Relaxed structures from a DFT study of these cases, among others:
- the reaction InBr2* + F* + HBr(g) → InBr3* + HF(g) at a top In atom (originally bonded to 6 F) on InF3(01-12)
- the reaction InBr3* → In vacancy + InBr3(g) at a top In atom (originally bonded to 6 F) on InF3(01-12)
- the reaction In* + 3 F* → In vacancy + InF3(g) at a top In atom (originally bonded to 6 F) on InF3(01-12)
- the reaction In* + 3 F* + 3 HBr(g) → In vacancy + InBr3(g) + 3 HF(g) at a top In atom (originally bonded to 6 F) on InF3(01-12)
- the vacancy left by removing a top In atom (originally bonded to 6 F) and 3 F on InF3(01-12)
- the etch reaction InF3(s) + 3 HBr(g) → InBr3(g) + 3 HF(g) of bulk InF3 (R-3c)
- gaseous InBr3
- the reaction InBr2* + F* + SiBr4(g) → InBr3* + SiFBr3(g) at a top In atom (originally bonded to 6 F) on InF3(01-12)

They can include metastable forms and reference structures, such as a clean host or a free molecule. Learned potentials proposed many of the starting structures, and made any amorphous part.

A slab (Br3F69In24), relaxed in r2SCAN+rVV10 with the first 24 atoms held:
96
Lattice="11.4597 0 0 5.7299 10.2496 0 0 0 30" pbc="T T F"
F 4.925 1.24 6.003
F 10.655 1.24 6.003
F 7.801 6.435 6
F 13.531 6.436 6
F 10.554 8.828 6.565
F 16.284 8.828 6.565
F 7.689 9.105 6.56
F 13.419 9.105 6.56
F 5.389 3.709 6.727
F 11.118 3.709 6.727
F 2.524 3.971 6.723
F 8.254 3.971 6.723
In 0.406 0.037 7.272
In 6.136 0.037 7.272
F 1.966 1.437 7.312
F 7.696 1.437 7.312
In 3.796 2.465 7.317
In 9.526 2.465 7.317
In 6.662 5.218 7.319
In 12.392 5.218 7.319
F 4.825 6.239 7.313
F 10.555 6.239 7.314
In 9 7.645 7.278
In 14.73 7.645 7.277
F 4.707 0.97 8.473
F 10.479 1.006 8.489
F 7.553 6.726 8.457
F 13.266 6.739 8.455
F 9.603 8.369 9.146
F 15.358 8.357 9.134
F 6.786 9.574 9.125
F 12.483 9.567 9.123
F 3.728 3.315 9.221
F 9.411 3.352 9.174
F 12.421 4.296 9.173
F 6.572 4.354 9.208
F 11.597 6.824 10.536
F 2.973 0.916 10.638
F 8.725 0.886 10.571
F 14.548 5.913 10.573
F 5.873 6.835 10.559
F 5.94 1.769 10.682
F 11.663 1.771 10.724
F 8.746 5.989 10.655
In 4.097 2.586 11.149
In 9.787 2.592 11.086
In 6.914 5.142 11.125
In 12.685 5.14 11.072
In 9.81 7.678 11.122
In 15.513 7.654 11.116
In 6.924 10.238 11.085
In 12.661 10.248 11.085
F 10.795 4.367 11.353
F 13.666 8.481 11.505
F 16.586 9.378 11.546
F 7.998 3.463 11.614
F 5.083 4.323 11.645
F 10.848 9.396 11.61
F 2.31 3.487 11.736
F 8.008 8.58 11.654
F 13.127 5.951 12.95
F 4.521 6.856 12.991
F 10.213 6.938 13.039
F 7.183 0.583 13.056
F 4.362 1.746 13.052
F 9.835 1.964 13.063
F 7.298 5.814 13.062
Br 1.286 1.091 13.593
F 11.598 3.927 13.675
F 15.056 9.167 13.726
F 6.427 3.361 13.767
F 9.099 9.147 14.303
F 3.41 3.842 14.66
F 12.089 8.561 14.718
In 13.081 4.921 14.761
In 4.96 2.432 14.932
In 10.681 2.488 14.929
In 7.289 4.867 14.925
In 4.462 7.658 14.918
In 13.546 10.046 14.872
In 10.256 7.569 15.015
F 6.292 8.618 15.132
F 9.126 3.892 15.176
F 8.52 6.447 15.447
F 9.081 1.293 15.536
F 5.665 6.073 15.477
F 14.35 6.379 15.455
F 6.229 0.908 15.607
F 11.508 6.054 15.593
In 7.832 9.992 15.755
F 3.492 1.367 15.918
F 12.218 3.496 16.033
F 6.135 3.63 16.227
F 14.706 8.852 16.187
Br 11.688 0.796 17.138
Br 9.503 8.685 17.335

A slab (Br3F69In24), relaxed in r2SCAN+rVV10 with the first 24 atoms held:
96
Lattice="11.4597 0 0 5.7299 10.2496 0 0 0 30" pbc="T T F"
F 4.925 1.24 6.003
F 10.655 1.24 6.003
F 7.801 6.435 6
F 13.531 6.436 6
F 10.554 8.828 6.565
F 16.284 8.828 6.565
F 7.689 9.105 6.56
F 13.419 9.105 6.56
F 5.389 3.709 6.727
F 11.118 3.709 6.727
F 2.524 3.971 6.723
F 8.254 3.971 6.723
In 0.406 0.037 7.272
In 6.136 0.037 7.272
F 1.966 1.437 7.312
F 7.696 1.437 7.312
In 3.796 2.465 7.317
In 9.526 2.465 7.317
In 6.662 5.218 7.319
In 12.392 5.218 7.319
F 4.825 6.239 7.313
F 10.555 6.239 7.314
In 9 7.645 7.278
In 14.73 7.645 7.277
F 4.714 0.976 8.478
F 10.47 1.008 8.485
F 7.555 6.722 8.462
F 13.289 6.716 8.462
F 9.615 8.389 9.122
F 15.346 8.386 9.121
F 12.491 9.552 9.11
F 3.71 3.317 9.208
F 9.466 3.342 9.201
F 6.618 4.292 9.173
F 12.338 4.294 9.182
F 6.774 9.64 9.166
F 5.832 6.778 10.496
F 11.568 6.757 10.499
F 8.739 0.875 10.584
F 8.793 5.923 10.601
F 14.512 5.909 10.601
F 3.008 0.859 10.691
F 5.947 1.764 10.675
F 11.69 1.747 10.786
In 4.094 2.566 11.127
In 9.82 2.561 11.112
In 6.938 5.118 11.064
In 12.669 5.099 11.082
In 9.8 7.659 11.071
In 15.511 7.652 11.078
In 12.665 10.238 11.067
In 6.946 10.233 11.193
F 13.658 8.472 11.497
F 8.05 3.472 11.643
F 5.095 4.312 11.561
F 10.837 4.288 11.619
F 7.975 8.49 11.587
F 16.599 9.338 11.585
F 10.87 9.355 11.589
F 2.303 3.44 11.668
F 7.207 5.971 12.943
F 7.151 0.694 13.002
F 12.939 5.862 13.002
F 4.341 6.855 12.982
F 10.153 6.917 12.983
F 4.299 1.8 13.074
F 9.955 1.852 13.088
F 1.353 0.556 13.249
F 6.424 3.515 13.665
F 14.964 9.275 13.723
F 12.104 3.317 13.782
F 9.204 9.287 13.997
F 3.53 4.179 14.369
F 12.08 8.643 14.639
F 6.218 8.571 14.693
In 4.968 2.659 14.849
F 9.146 4.161 14.791
In 13.054 4.869 14.825
In 7.237 5.068 14.807
In 13.453 10.19 14.845
In 10.508 2.613 14.945
In 10.239 7.685 14.897
In 15.757 7.703 14.87
In 7.648 10.053 15.121
F 8.448 6.625 15.324
F 11.448 6.125 15.409
F 6.032 0.969 15.503
F 8.706 1.633 15.506
F 5.573 6.189 15.479
F 14.231 6.418 15.544
F 6.259 3.771 16.144
F 11.821 3.768 16.187
F 14.586 8.952 16.154
Br 3.027 2.003 16.374
Br 11.334 0.661 16.542
Br 9.239 8.86 17.039

A slab (Br3F69In24), relaxed in r2SCAN+rVV10 with the first 24 atoms held:
96
Lattice="11.4597 0 0 5.7299 10.2496 0 0 0 30" pbc="T T F"
F 4.925 1.24 6.003
F 10.655 1.24 6.003
F 7.801 6.435 6
F 13.531 6.436 6
F 10.554 8.828 6.565
F 16.284 8.828 6.565
F 7.689 9.105 6.56
F 13.419 9.105 6.56
F 5.389 3.709 6.727
F 11.118 3.709 6.727
F 2.524 3.971 6.723
F 8.254 3.971 6.723
In 0.406 0.037 7.272
In 6.136 0.037 7.272
F 1.966 1.437 7.312
F 7.696 1.437 7.312
In 3.796 2.465 7.317
In 9.526 2.465 7.317
In 6.662 5.218 7.319
In 12.392 5.218 7.319
F 4.825 6.239 7.313
F 10.555 6.239 7.314
In 9 7.645 7.278
In 14.73 7.645 7.277
F 4.71 0.973 8.47
F 10.451 0.985 8.478
F 7.565 6.714 8.465
F 13.29 6.721 8.464
F 9.614 8.352 9.148
F 15.345 8.374 9.128
F 6.792 9.551 9.105
F 12.482 9.559 9.122
F 3.73 3.337 9.206
F 9.478 3.392 9.166
F 6.591 4.34 9.199
F 12.347 4.349 9.215
F 5.857 6.824 10.535
F 3 0.909 10.581
F 8.71 0.901 10.553
F 11.657 1.766 10.648
F 11.589 6.787 10.584
F 5.949 1.776 10.656
F 8.796 5.94 10.653
F 14.53 5.936 10.656
In 6.923 0.003 11.083
In 4.106 2.589 11.129
In 9.8 2.589 11.058
In 6.928 5.149 11.107
In 12.685 5.126 11.143
In 9.803 7.668 11.13
In 15.52 7.686 11.105
In 6.949 10.242 11.051
F 13.675 8.506 11.549
F 16.578 9.421 11.492
F 8.016 3.47 11.585
F 5.096 4.33 11.621
F 10.874 4.253 11.649
F 7.985 8.545 11.612
F 10.841 9.391 11.595
F 2.3 3.441 11.687
F 7.114 0.612 13.049
F 4.363 1.774 13.033
F 9.766 1.945 13.048
F 7.275 5.897 13.024
F 4.546 7.055 13.026
F 13.029 5.846 13.069
F 10.147 6.954 13.062
Br 1.241 1.091 13.468
F 6.473 3.428 13.751
F 15.059 9.41 13.779
F 11.728 3.792 14.212
F 9.104 9.205 14.273
F 3.585 4.102 14.436
F 12.036 8.57 14.726
In 10.395 2.452 14.939
In 4.929 2.579 14.882
In 7.208 5.003 14.908
In 4.471 7.892 14.942
In 13.407 10.097 14.897
In 13.213 5.052 15.003
In 10.198 7.601 15.036
F 9.067 4.049 15.102
F 14.31 6.735 15.409
F 6.259 8.842 15.366
F 5.634 6.261 15.46
F 8.427 6.57 15.483
F 6.022 0.929 15.557
F 8.694 1.496 15.595
F 11.429 6.104 15.646
In 7.857 10.197 15.657
F 3.386 1.609 15.853
F 6.091 3.76 16.203
F 14.713 9.104 16.23
F 13.232 4.083 16.7
Br 11.655 1.364 16.938
Br 9.387 8.887 17.317
